Relaxed crystal structures

MnReCl6 (P312), relaxed in r2SCAN+U:
{"group": "P312", "cell": {"a": 6.293, "c": 6.13}, "sites": [["Re", "1a", 0, 0, 0], ["Mn", "1e", "2/3", "1/3", 0], ["Cl", "6l", 0.3122, 0.0108, 0.2238]]}

MnReCl6 (R3), relaxed in r2SCAN+U:
{"group": "R3", "cell": {"a": 6.23, "c": 17.269}, "sites": [["Re", "3a", 0, 0, 0], ["Mn", "3a", 0, 0, 0.1856], ["Cl", "9b", 0.2981, -0.0058, 0.0826], ["Cl", "9b", 0.6924, 1.0135, 0.9221]]}

CsMnReCl7 (P3m1), relaxed in r2SCAN+U:
{"group": "P3m1", "cell": {"a": 7.104, "c": 6.439}, "sites": [["Re", "1a", 0, 0, 0], ["Mn", "1b", "1/3", "2/3", 0.024], ["Cs", "1c", "2/3", "1/3", 0.3701], ["Cl", "3d", 0.16, 0.84, 0.2267], ["Cl", "3d", 0.8414, 0.1586, 0.8126], ["Cl", "1b", "1/3", "2/3", 0.6752]]}

MnTcCl6 (P312), relaxed in r2SCAN+U:
{"group": "P312", "cell": {"a": 6.281, "c": 6.117}, "sites": [["Tc", "1a", 0, 0, 0], ["Mn", "1e", "2/3", "1/3", 0], ["Cl", "6l", 0.3131, 0.0117, 0.2244]]}
